Relaxed structures: Pnma NiGe(011) on Pmmn Cu3Al(100)

2 cells of NiGe(011) on 3 of Cu3Al(100), with [100] along [010]; the film is strained by +0.5% and −4.1% in the plane and +2.9% along its normal. The learned potential PET-MAD placed the film on the substrate, for up to three pairs of terminations. DFT then relaxed up to 6 Å on each side of the interface, with the rest of the substrate held and the rest of the film rigid, and the same atoms of each slab alone.

The strained slab of Pnma NiGe(011) alone (32 Ge and 32 Ni atoms), relaxed in r2SCAN+rVV10:
64
Lattice="0 5.0961 0 -13.4946 0 0 0 0 24" pbc="T T F"
Ge -10.138 2.143 6.491
Ge -3.39 2.143 6.491
Ge -6.764 2.929 6.491
Ge -0.017 2.929 6.491
Ni -12.138 1.274 7.409
Ni -5.391 1.274 7.409
Ni -8.764 3.797 7.409
Ni -2.017 3.797 7.409
Ni -8.145 1.332 7.605
Ni -1.397 1.332 7.605
Ni -11.518 3.74 7.605
Ni -4.771 3.74 7.605
Ge -10.13 0.291 8.412
Ge -3.382 0.291 8.412
Ge -6.756 4.781 8.412
Ge -0.009 4.781 8.412
Ge -11.786 2.273 9.473
Ge -5.039 2.273 9.473
Ge -8.412 2.799 9.473
Ge -1.665 2.799 9.473
Ni -6.985 1.216 10.354
Ni -0.237 1.216 10.354
Ni -10.359 3.856 10.355
Ni -3.611 3.856 10.355
Ni -9.828 1.281 10.62
Ni -3.08 1.281 10.62
Ni -13.201 3.791 10.619
Ni -6.454 3.791 10.619
Ge -11.786 0.292 11.515
Ge -5.038 0.292 11.515
Ge -8.412 4.78 11.514
Ge -1.665 4.78 11.514
Ge -13.487 2.263 12.477
Ge -6.739 2.263 12.477
Ge -10.115 2.809 12.477
Ge -3.368 2.809 12.477
Ni -8.671 1.23 13.36
Ni -1.923 1.23 13.36
Ni -12.045 3.843 13.361
Ni -5.297 3.843 13.361
Ni -11.575 1.321 13.662
Ni -4.828 1.321 13.662
Ni -8.202 3.75 13.66
Ni -1.455 3.75 13.66
Ge -6.753 0.23 14.52
Ge -0.005 0.23 14.52
Ge -10.124 4.84 14.522
Ge -3.377 4.84 14.522
Ge -8.407 2.233 15.563
Ge -1.66 2.233 15.563
Ge -11.782 2.841 15.564
Ge -5.035 2.841 15.564
Ni -10.39 1.203 16.395
Ni -3.643 1.203 16.395
Ni -7.016 3.871 16.396
Ni -0.269 3.871 16.396
Ni -13.157 1.258 16.576
Ni -6.41 1.258 16.576
Ni -9.785 3.813 16.58
Ni -3.037 3.813 16.58
Ge -8.408 0.381 17.448
Ge -1.661 0.381 17.448
Ge -11.781 4.692 17.449
Ge -5.034 4.692 17.449
